Relaxed structures from a DFT study of Cl on C's site next to interstitial O in SiC (P63mc)

They can include metastable forms and reference structures, such as a clean host or a free molecule. Learned potentials proposed many of the starting structures, and made any amorphous part.

A periodic cell (C199ClOSi200, charge +3), relaxed in r2SCAN:
401
Lattice="15.3894 0 0 -7.6947 13.3276 0 0 0 20.1543" pbc="T T T"
Si -7.686 13.325 0
Si -4.604 13.316 0.003
C -3.056 10.598 1.822
C -1.491 13.301 1.823
C 0.018 0.003 1.897
C 9.264 0 1.879
C 12.33 0.002 1.885
C -1.538 2.67 1.885
C 1.537 2.666 1.886
C 4.601 2.665 1.878
C 7.716 2.667 1.855
C 10.779 2.668 1.882
C -3.077 5.329 1.883
C -0.002 5.328 1.881
C 3.077 5.327 1.888
C 6.158 5.327 1.895
C 9.237 5.327 1.883
C -1.531 7.977 1.874
C 1.545 7.989 1.883
C 4.623 7.994 1.888
C 7.699 7.996 1.889
C 10.776 7.988 1.881
C 0.015 10.649 1.878
C -6.144 10.665 1.898
C 3.091 10.66 1.886
C 6.167 10.663 1.89
C -4.568 13.305 1.938
Si 6.162 1.764 2.115
Si -2.996 12.341 2.403
Si -0.008 1.782 2.517
Si 3.05 1.776 2.528
Si 9.262 1.771 2.493
Si 12.321 1.777 2.511
Si -1.541 4.445 2.515
Si 10.78 4.446 2.51
Si 1.527 4.451 2.514
Si 4.612 4.457 2.502
Si 7.702 4.454 2.496
Si -3.074 7.103 2.511
Si 0.004 7.101 2.511
Si 3.083 7.111 2.511
Si 6.161 7.116 2.517
Si 9.237 7.109 2.509
Si -1.521 9.74 2.494
Si -4.611 9.759 2.502
Si 1.56 9.761 2.505
Si 4.631 9.773 2.516
Si 7.702 9.775 2.52
Si -6.142 12.438 2.529
Si 0.06 12.417 2.482
Si 3.111 12.433 2.512
Si 6.17 12.439 2.516
C -2.744 12.163 4.263
C -0.045 1.794 4.421
Cl 6.17 1.757 4.406
C 9.27 1.775 4.408
C 12.314 1.777 4.412
C 2.902 1.938 4.439
C 10.774 4.449 4.414
C -1.551 4.455 4.416
C 1.494 4.511 4.416
C 4.602 4.474 4.412
C 7.703 4.461 4.409
C -3.081 7.112 4.412
C -0.001 7.12 4.411
C 3.084 7.124 4.41
C 6.16 7.108 4.415
C 9.231 7.115 4.409
C -1.508 9.736 4.4
C -4.629 9.758 4.407
C 1.579 9.751 4.404
C 4.633 9.772 4.413
C 7.703 9.781 4.417
C 0.168 12.394 4.389
C 3.126 12.436 4.411
C 6.157 12.439 4.415
C -6.179 12.46 4.433
O 4.284 0.045 4.609
Si 12.332 0.002 5.046
Si 10.823 2.683 5.046
Si 13.825 2.684 5.049
Si -3.079 5.344 5.044
Si -0.034 5.369 5.047
Si 3.03 5.387 5.048
Si 9.263 5.371 5.045
Si -1.534 7.977 5.04
Si 1.543 7.99 5.041
Si 4.623 8.005 5.043
Si 7.696 8.007 5.043
Si 10.767 7.988 5.041
Si 0.055 10.581 5.034
Si 3.105 10.657 5.04
Si 6.163 10.664 5.044
Si 15.344 0.016 5.055
Si 1.396 2.779 5.069
Si 6.155 5.354 5.057
Si -3.073 10.53 5.058
Si -6.155 10.667 5.052
Si 1.631 13.319 5.056
Si 2.782 0.222 5.179
Si 8.003 2.837 5.161
Si 4.255 2.874 5.179
Si -1.349 12.872 5.167
C 9.245 0 6.93
C 12.307 0.006 6.932
C 15.366 0.014 6.942
C 7.697 2.669 6.948
C 10.77 2.672 6.933
C 13.832 2.678 6.937
C -0.019 5.349 6.936
C 3.064 5.34 6.934
C 6.149 5.336 6.93
C 9.229 5.336 6.931
C 12.301 5.34 6.932
C -1.549 8.003 6.93
C 1.536 7.999 6.927
C 4.614 7.999 6.928
C 7.69 8 6.928
C 10.763 8 6.928
C -3.095 10.662 6.935
C 0.001 10.655 6.922
C 3.08 10.663 6.926
C 6.152 10.667 6.93
C 9.222 10.667 6.931
C -1.54 13.299 6.929
C 3 0.033 6.993
C 1.493 2.696 6.955
C 4.59 2.674 6.95
Si 1.473 0.922 7.627
Si 4.579 0.877 7.558
Si 7.716 0.873 7.571
Si 10.782 0.893 7.576
Si 13.831 0.901 7.577
Si -0.038 3.582 7.59
Si 3.019 3.584 7.611
Si 6.147 3.579 7.573
Si 9.262 3.577 7.601
Si 12.307 3.568 7.576
Si -1.554 6.231 7.573
Si 1.519 6.232 7.574
Si 4.606 6.232 7.571
Si 7.692 6.232 7.57
Si 10.771 6.23 7.572
Si -3.092 8.877 7.576
Si -0.004 8.874 7.568
Si 3.076 8.887 7.565
Si 6.152 8.891 7.566
Si 9.225 8.888 7.567
Si -1.545 11.501 7.6
Si 1.547 11.542 7.567
Si -4.646 11.552 7.571
Si 4.616 11.554 7.567
Si 7.681 11.558 7.571
C 4.613 0.888 9.441
C 7.688 0.888 9.448
C 1.515 0.905 9.492
C 10.768 0.893 9.46
C 13.84 0.897 9.465
C -0.017 3.567 9.473
C 3.064 3.559 9.477
C 6.149 3.554 9.45
C 9.23 3.558 9.47
C 12.302 3.561 9.463
C -1.549 6.227 9.462
C 1.531 6.223 9.461
C 4.61 6.222 9.457
C 7.689 6.222 9.456
C 10.765 6.224 9.459
C -3.086 8.887 9.461
C -0.005 8.886 9.456
C 3.074 8.887 9.455
C 6.151 8.889 9.456
C 9.227 8.89 9.456
C -1.544 11.545 9.467
C -4.624 11.556 9.457
C 1.535 11.551 9.453
C 4.613 11.555 9.457
C 7.688 11.558 9.46
Si 3.065 0.004 10.087
Si 6.15 -0.001 10.083
Si 12.307 0.001 10.089
Si 15.371 0.004 10.101
Si 1.516 2.678 10.109
Si 4.609 2.666 10.085
Si 7.689 2.666 10.085
Si 10.773 2.667 10.094
Si 13.838 2.672 10.096
Si -0.012 5.341 10.094
Si 3.069 5.343 10.094
Si 6.15 5.338 10.085
Si 9.229 5.341 10.091
Si 12.304 5.337 10.09
Si -1.545 8 10.088
Si 1.536 8 10.086
Si 4.613 8.002 10.084
Si 7.689 8.003 10.084
Si 10.764 8 10.087
Si -3.091 10.66 10.091
Si 0.002 10.657 10.089
Si 3.078 10.662 10.083
Si 6.151 10.665 10.086
Si 9.224 10.666 10.086
Si 1.539 13.326 10.084
C 3.074 0.004 11.968
C 6.152 0.001 11.963
C 9.23 0.001 11.965
C 12.308 0.001 11.972
C 15.382 0.002 11.979
C 1.532 2.672 11.983
C 4.612 2.665 11.965
C 7.69 2.665 11.964
C 10.769 2.667 11.972
C 13.844 2.668 11.976
C -0.005 5.336 11.975
C 3.074 5.334 11.973
C 6.152 5.331 11.966
C 9.23 5.333 11.97
C 12.307 5.334 11.971
C -1.542 7.999 11.97
C 1.537 7.999 11.969
C 4.614 7.998 11.968
C 7.691 7.999 11.968
C 10.768 7.999 11.969
C -3.083 10.664 11.97
C -0.002 10.662 11.968
C 3.076 10.663 11.967
C 6.152 10.664 11.97
C 9.23 10.665 11.969
Si -0.007 1.779 12.609
Si 3.072 1.779 12.602
Si 6.152 1.777 12.597
Si 9.231 1.777 12.598
Si 12.309 1.777 12.605
Si -1.543 4.446 12.605
Si 1.533 4.449 12.608
Si 4.613 4.445 12.599
Si 7.691 4.445 12.597
Si 10.77 4.445 12.602
Si -3.082 7.111 12.601
Si -0.002 7.112 12.602
Si 3.076 7.112 12.602
Si 6.153 7.111 12.599
Si 9.229 7.111 12.6
Si -4.623 9.775 12.601
Si -1.542 9.774 12.6
Si 1.539 9.774 12.6
Si 4.615 9.775 12.6
Si 7.691 9.775 12.601
Si -6.161 12.44 12.602
Si -3.083 12.44 12.598
Si -0.002 12.439 12.596
Si 3.077 12.438 12.599
Si 6.151 12.438 12.607
C -0.002 1.777 14.499
C 3.077 1.777 14.493
C 6.155 1.777 14.489
C 9.233 1.776 14.489
C 12.311 1.776 14.495
C -1.54 4.443 14.496
C 1.538 4.444 14.498
C 4.616 4.442 14.491
C 7.693 4.443 14.489
C 10.771 4.443 14.493
C -3.079 7.109 14.492
C 0.001 7.109 14.493
C 3.079 7.109 14.494
C 6.155 7.108 14.492
C 9.231 7.108 14.491
C -4.619 9.773 14.492
C -1.539 9.774 14.491
C 1.541 9.773 14.491
C 4.618 9.773 14.494
C 7.694 9.774 14.494
C -6.156 12.439 14.494
C -3.079 12.439 14.49
C 0 12.439 14.488
C 3.079 12.438 14.491
C 6.156 12.438 14.498
Si 0 -0.001 15.119
Si 3.077 -0.001 15.111
Si 12.313 -0.001 15.116
Si -1.54 2.666 15.117
Si 1.537 2.665 15.116
Si 4.616 2.665 15.109
Si 7.695 2.666 15.105
Si 10.774 2.665 15.11
Si -3.079 5.332 15.113
Si -0.001 5.332 15.116
Si 3.078 5.333 15.113
Si 6.155 5.332 15.11
Si 9.233 5.333 15.11
Si -1.538 7.995 15.11
Si 1.54 7.996 15.114
Si 4.618 7.997 15.115
Si 7.694 7.997 15.114
Si 10.77 7.996 15.111
Si -6.156 10.661 15.115
Si -3.079 10.66 15.108
Si 0.003 10.66 15.107
Si 3.08 10.661 15.113
Si 6.157 10.661 15.117
Si -1.539 13.326 15.105
Si 1.542 13.326 15.106
C -1.537 2.664 17.005
C 1.54 2.661 17.007
C 4.618 2.664 17.002
C 7.698 2.666 16.996
C 10.777 2.664 16.999
C -3.077 5.329 17.002
C 0.003 5.329 17.004
C 3.081 5.331 17.004
C 6.157 5.331 17.002
C 9.234 5.332 17
C -1.534 7.992 16.997
C 1.543 7.994 17.003
C 4.62 7.995 17.005
C 7.696 7.996 17.005
C 10.771 7.993 16.998
C -6.153 10.661 17.006
C -3.077 10.657 16.998
C 0.008 10.657 16.995
C 3.084 10.66 17.003
C 6.16 10.661 17.007
C -7.689 13.326 17.01
C -4.614 13.324 17.002
C -1.534 13.324 16.997
C 1.548 13.324 16.995
C 4.623 13.326 17.005
Si 1.545 0.884 17.635
Si 4.618 0.884 17.614
Si 7.707 0.886 17.603
Si 10.781 0.887 17.623
Si 13.856 0.887 17.632
Si 0.001 3.552 17.629
Si 3.075 3.555 17.62
Si 6.157 3.555 17.614
Si 9.242 3.557 17.613
Si 12.316 3.553 17.627
Si -1.537 6.216 17.626
Si 1.54 6.218 17.628
Si 4.619 6.22 17.629
Si 7.697 6.22 17.628
Si 10.775 6.218 17.625
Si -3.076 8.873 17.614
Si 0.004 8.879 17.623
Si 3.082 8.883 17.63
Si 6.159 8.885 17.632
Si 9.236 8.884 17.63
Si -4.615 11.547 17.627
Si -1.532 11.539 17.606
Si 1.546 11.547 17.623
Si 4.622 11.549 17.631
Si 7.699 11.549 17.635
C 1.555 0.883 19.543
C 4.626 0.882 19.521
C 7.715 0.886 19.502
C 10.786 0.889 19.523
C 13.862 0.888 19.532
C 0.003 3.551 19.527
C 3.07 3.557 19.522
C 6.158 3.552 19.522
C 9.25 3.559 19.514
C 12.317 3.553 19.526
C -1.536 6.211 19.522
C 1.541 6.216 19.527
C 4.62 6.217 19.532
C 7.697 6.218 19.53
C 10.775 6.215 19.525
C -3.073 8.861 19.504
C 0.005 8.877 19.523
C 3.083 8.882 19.529
C 6.16 8.884 19.531
C 9.238 8.884 19.532
C -4.607 11.545 19.53
C -1.529 11.529 19.503
C 1.548 11.547 19.525
C 4.625 11.55 19.53
C 7.703 11.55 19.535
Si -1.535 2.665 20.145
Si 1.534 2.663 20.146
Si 4.599 2.671 20.095
Si 7.721 2.673 20.082
Si 10.786 2.664 20.138
Si -3.074 5.329 20.143
Si 0.001 5.327 20.143
Si 3.077 5.335 20.143
Si 6.158 5.335 20.142
Si 9.24 5.335 20.139
Si -4.613 7.989 20.14
Si -1.534 7.984 20.135
Si 1.544 7.992 20.143
Si 4.622 7.998 20.148
Si 7.698 7.998 20.148
Si -3.072 10.626 20.104
Si 0.014 10.648 20.132
Si 3.09 10.659 20.145
Si -1.514 13.302 20.063
Si 1.562 13.323 20.129
Si 4.631 13.326 20.145
Si -6.151 10.661 20.151
Si 6.163 10.661 20.15

A periodic cell (C199ClOSi200, charge +1), relaxed in r2SCAN:
401
Lattice="15.3894 0 0 -7.6947 13.3276 0 0 0 20.1543" pbc="T T T"
Si 0 5.332 -0.002
Si 4.617 7.997 -0.001
Si 7.694 7.997 -0.002
Si 6.155 10.662 -0.002
C 9.266 0.011 1.845
C 4.596 2.685 1.843
C 7.719 2.689 1.845
C 0.006 10.635 1.843
C 0 0.002 1.885
C 3.066 0.004 1.872
C 6.164 0.005 1.925
C 12.321 0.004 1.882
C -1.536 2.668 1.888
C 1.537 2.668 1.883
C 10.78 2.67 1.881
C -3.075 5.333 1.888
C 0 5.332 1.888
C 3.076 5.334 1.888
C 6.155 5.333 1.885
C 9.241 5.338 1.882
C -4.616 7.997 1.885
C -1.538 7.995 1.883
C 1.54 7.994 1.888
C 4.616 7.997 1.89
C 7.693 7.997 1.888
C -3.081 10.65 1.872
C 3.079 10.661 1.885
C 6.155 10.662 1.888
C 9.231 10.661 1.885
Si 6.157 1.866 2.415
Si 0.078 12.397 2.415
Si 0 1.778 2.517
Si 3.074 1.783 2.503
Si 9.244 1.784 2.494
Si 12.318 1.78 2.515
Si -1.537 4.444 2.519
Si 1.538 4.445 2.518
Si 10.777 4.448 2.515
Si 4.612 4.451 2.513
Si 7.703 4.461 2.504
Si -3.077 7.109 2.517
Si 0.001 7.107 2.518
Si 3.077 7.108 2.519
Si 6.154 7.11 2.519
Si 9.234 7.113 2.514
Si -4.625 9.768 2.514
Si -1.536 9.768 2.503
Si 1.543 9.767 2.513
Si 4.617 9.773 2.519
Si 7.692 9.773 2.519
Si -6.166 12.436 2.514
Si -3.126 12.412 2.468
Si 3.097 12.439 2.504
Si 6.159 12.438 2.514
C 6.163 1.864 4.272
C 0.078 12.403 4.273
Si 6.198 0.025 4.38
C 0.003 1.776 4.415
C 3.078 1.78 4.401
C 9.243 1.783 4.4
C 12.318 1.779 4.413
C -1.536 4.445 4.416
C 1.539 4.443 4.414
C 4.616 4.434 4.419
C 10.777 4.448 4.413
C 7.704 4.459 4.403
C -3.078 7.112 4.415
C 0 7.109 4.414
C 3.075 7.107 4.417
C 6.152 7.105 4.416
C 9.232 7.115 4.408
C -4.62 9.776 4.408
C -1.537 9.774 4.401
C 1.531 9.778 4.419
C 4.612 9.773 4.416
C 7.691 9.772 4.415
C -6.156 12.436 4.408
C -3.089 12.434 4.386
C 3.096 12.44 4.403
C 6.161 12.435 4.408
Si 3.058 0.016 5.038
Si 9.27 0.009 5.007
Si 12.328 0.001 5.032
Si -1.533 2.669 5.039
Si 1.537 2.669 5.038
Si 4.615 2.651 5.025
Si 7.72 2.694 5.007
Si 10.787 2.675 5.036
Si -3.073 5.336 5.039
Si 0.002 5.333 5.039
Si 3.077 5.329 5.038
Si 6.155 5.329 5.038
Si 9.242 5.346 5.032
Si -1.538 7.994 5.038
Si 1.536 7.998 5.038
Si 4.613 7.995 5.04
Si 7.69 7.996 5.038
Si 10.769 7.996 5.037
Si -3.074 10.638 5.038
Si -0.014 10.67 5.025
Si 3.075 10.663 5.038
Si 6.153 10.66 5.038
Si 9.229 10.66 5.043
Si 7.692 13.325 5.037
Cl 6.661 0.293 6.412
C 2.947 0.007 6.91
C 9.355 0.014 6.929
C 4.643 2.586 6.939
C -1.53 2.669 6.93
C 1.534 2.668 6.93
C 10.797 2.68 6.93
C 7.767 2.765 6.929
C -3.071 5.338 6.93
C 0.004 5.334 6.928
C 3.083 5.321 6.928
C 6.152 5.315 6.93
C 9.248 5.365 6.922
C -1.539 7.992 6.93
C 1.532 8.007 6.928
C 4.609 7.993 6.929
C 7.682 7.991 6.927
C 10.748 7.972 6.925
C -3.138 10.547 6.91
C -0.056 10.726 6.939
C 3.062 10.668 6.93
C 6.144 10.655 6.927
C 9.216 10.653 6.932
C 4.652 13.324 6.922
C 7.661 13.32 6.925
Si 1.465 0.891 7.558
Si 10.864 0.899 7.563
Si 13.855 0.89 7.562
Si 3.081 3.543 7.566
Si 6.163 3.543 7.582
Si 0.003 3.562 7.562
Si 9.287 3.629 7.563
Si 12.332 3.566 7.561
Si -1.531 6.219 7.562
Si 1.538 6.22 7.563
Si 4.616 6.216 7.561
Si 7.691 6.22 7.561
Si 10.776 6.224 7.562
Si -3.113 8.821 7.558
Si -0.009 8.894 7.566
Si 3.074 8.887 7.561
Si 6.148 8.881 7.56
Si 9.221 8.878 7.561
Si -4.631 11.543 7.568
Si 4.614 11.548 7.561
Si 7.682 11.544 7.561
Si 1.532 11.564 7.582
Si 4.375 0.863 7.728
Si 8.066 1.104 7.657
Si -1.683 11.355 7.728
O -2.516 12.764 7.83
C 7.691 0.887 9.445
C 1.512 0.889 9.46
C 10.775 0.89 9.459
C 13.842 0.89 9.458
C -0.003 3.557 9.457
C 3.068 3.566 9.462
C 6.147 3.554 9.474
C 9.236 3.556 9.459
C 12.313 3.556 9.456
C -1.539 6.217 9.457
C 1.538 6.22 9.456
C 4.615 6.22 9.456
C 7.693 6.218 9.457
C 10.769 6.213 9.458
C -3.092 8.862 9.46
C 0.005 8.871 9.462
C 3.076 8.885 9.456
C 6.152 8.884 9.455
C 9.229 8.882 9.458
C 1.534 11.544 9.474
C 7.689 11.549 9.458
C -4.618 11.551 9.472
C 4.614 11.551 9.457
C 4.537 0.962 9.58
C -1.515 11.446 9.58
Si 3.037 0.001 10.129
Si -1.54 2.666 10.082
Si 1.53 2.666 10.084
Si 4.592 2.708 10.142
Si 7.686 2.683 10.099
Si 10.778 2.669 10.086
Si -3.078 5.331 10.082
Si -0.001 5.331 10.082
Si 3.073 5.338 10.083
Si 6.153 5.338 10.086
Si 9.232 5.335 10.087
Si -1.543 7.989 10.084
Si 1.542 7.99 10.083
Si 4.616 7.997 10.081
Si 7.691 7.997 10.081
Si 10.762 7.987 10.087
Si -3.098 10.627 10.129
Si 0.023 10.62 10.142
Si 3.082 10.658 10.086
Si 6.154 10.66 10.081
Si 9.229 10.66 10.085
Si -1.588 13.3 10.055
Si 1.549 13.312 10.099
Si 4.619 13.325 10.087
Si 7.68 13.325 10.087
C 6.153 -0.001 11.958
C 9.231 0 11.974
C -1.54 2.666 11.969
C 1.536 2.666 11.972
C 4.612 2.687 12.011
C 7.693 2.664 11.974
C 10.772 2.666 11.97
C -3.079 5.331 11.969
C -0.001 5.331 11.969
C 3.076 5.333 11.972
C 6.153 5.334 11.974
C 9.23 5.33 11.972
C -1.541 7.995 11.972
C 1.539 7.995 11.972
C 4.615 7.996 11.969
C 7.691 7.996 11.969
C 10.766 7.993 11.974
C -3.093 10.649 12.002
C 0.015 10.648 12.011
C 3.079 10.66 11.974
C 6.153 10.661 11.969
C 9.227 10.659 11.976
C -4.636 13.322 12.002
C 4.614 13.326 11.972
C 7.688 13.325 11.974
Si -0.003 1.775 12.601
Si 3.071 1.78 12.615
Si 6.15 1.776 12.604
Si 9.235 1.778 12.603
Si 12.312 1.777 12.6
Si -1.54 4.443 12.599
Si 1.537 4.444 12.601
Si 7.691 4.446 12.604
Si 10.772 4.444 12.6
Si 4.614 4.456 12.621
Si -3.082 7.107 12.601
Si 0 7.107 12.601
Si 3.077 7.108 12.602
Si 6.154 7.111 12.602
Si 9.229 7.107 12.603
Si -4.63 9.767 12.617
Si -1.54 9.767 12.615
Si 1.548 9.766 12.621
Si 4.618 9.772 12.602
Si 7.69 9.772 12.602
Si -6.169 12.432 12.617
Si -3.085 12.436 12.606
Si -0.005 12.436 12.604
Si 3.079 12.436 12.604
Si 6.152 12.436 12.603
C -0.002 1.776 14.495
C 3.074 1.778 14.504
C 6.155 1.776 14.497
C 9.233 1.778 14.493
C 12.311 1.777 14.493
C -1.54 4.443 14.494
C 1.538 4.443 14.495
C 4.615 4.45 14.508
C 7.692 4.443 14.496
C 10.771 4.444 14.493
C -3.081 7.108 14.495
C 0 7.108 14.495
C 3.078 7.109 14.495
C 6.155 7.11 14.496
C 9.23 7.108 14.496
C -4.624 9.771 14.506
C -1.541 9.771 14.504
C 1.544 9.77 14.508
C 4.617 9.773 14.496
C 7.691 9.772 14.497
C -6.162 12.435 14.506
C -3.079 12.439 14.499
C -0.002 12.44 14.497
C 3.076 12.438 14.496
C 6.153 12.437 14.496
Si 3.074 -0.001 15.12
Si 6.154 0 15.117
Si 9.233 0 15.115
Si 12.311 -0.001 15.115
Si 15.385 -0.001 15.12
Si -1.54 2.666 15.116
Si 1.535 2.667 15.118
Si 4.615 2.668 15.118
Si 7.694 2.666 15.115
Si 10.774 2.667 15.112
Si -3.079 5.331 15.116
Si -0.001 5.331 15.117
Si 3.075 5.335 15.121
Si 6.155 5.335 15.121
Si 9.232 5.332 15.115
Si -1.541 7.993 15.118
Si 1.54 7.994 15.121
Si 4.616 7.997 15.118
Si 7.692 7.997 15.119
Si 10.769 7.994 15.12
Si -3.081 10.66 15.12
Si 0 10.66 15.118
Si 3.081 10.66 15.121
Si 6.154 10.661 15.119
Si 9.228 10.659 15.124
C 3.077 0 17.008
C 6.155 0 17.005
C 9.235 0.002 17.003
C 12.313 0 17.002
C 15.387 0 17.007
C -1.539 2.666 17.004
C 1.535 2.667 17.004
C 4.616 2.667 17.006
C 7.696 2.667 17.003
C 10.775 2.668 16.998
C -3.078 5.331 17.004
C -0.001 5.331 17.005
C 3.076 5.334 17.006
C 6.156 5.335 17.006
C 9.234 5.334 17.002
C -1.54 7.994 17.004
C 1.54 7.994 17.006
C 4.617 7.997 17.006
C 7.694 7.997 17.007
C 10.771 7.996 17.007
C -3.079 10.662 17.008
C 0 10.662 17.006
C 3.081 10.662 17.006
C 6.155 10.662 17.007
C 9.231 10.661 17.01
Si 1.536 0.89 17.631
Si 4.617 0.888 17.63
Si 7.694 0.889 17.627
Si 10.778 0.892 17.624
Si 13.851 0.89 17.633
Si -0.002 3.555 17.634
Si 3.072 3.558 17.627
Si 6.156 3.558 17.627
Si 9.239 3.558 17.624
Si 12.313 3.556 17.631
Si -1.539 6.218 17.634
Si 1.537 6.219 17.636
Si 4.616 6.221 17.635
Si 7.695 6.221 17.635
Si 10.774 6.22 17.633
Si -3.078 8.883 17.631
Si 0 8.88 17.627
Si 3.078 8.884 17.635
Si 6.155 8.885 17.636
Si 9.232 8.884 17.636
Si -4.62 11.55 17.633
Si 1.542 11.55 17.627
Si -1.54 11.552 17.63
Si 4.618 11.551 17.635
Si 7.693 11.551 17.636
C 1.536 0.892 19.526
C 4.618 0.889 19.53
C 7.697 0.89 19.527
C 10.783 0.895 19.515
C 13.853 0.891 19.528
C -0.001 3.556 19.529
C 3.069 3.56 19.517
C 6.157 3.558 19.52
C 9.244 3.561 19.515
C 12.316 3.557 19.527
C -1.538 6.219 19.529
C 1.538 6.22 19.532
C 4.616 6.221 19.531
C 7.696 6.221 19.53
C 10.776 6.221 19.528
C -3.077 8.882 19.526
C 0 8.876 19.517
C 3.078 8.885 19.531
C 6.155 8.885 19.532
C 9.233 8.885 19.531
C -4.619 11.55 19.527
C -1.539 11.552 19.53
C 1.542 11.55 19.52
C 4.618 11.552 19.53
C 7.693 11.552 19.532
Si -0.001 0.001 20.15
Si 3.071 0.001 20.137
Si 6.157 0.001 20.14
Si 9.251 0.006 20.12
Si 12.317 0.003 20.146
Si 1.536 2.669 20.147
Si 4.606 2.678 20.121
Si 7.708 2.679 20.12
Si 10.779 2.67 20.143
Si 3.076 5.334 20.15
Si 6.156 5.334 20.148
Si 9.238 5.335 20.146
Si -4.617 7.996 20.15
Si -1.538 7.993 20.147
Si 1.54 7.995 20.15
Si 0.005 10.647 20.121
Si -3.081 10.656 20.137
Si 3.08 10.661 20.148
Si -1.537 2.668 20.151
Si -3.076 5.332 20.151
Si 9.231 10.661 20.15
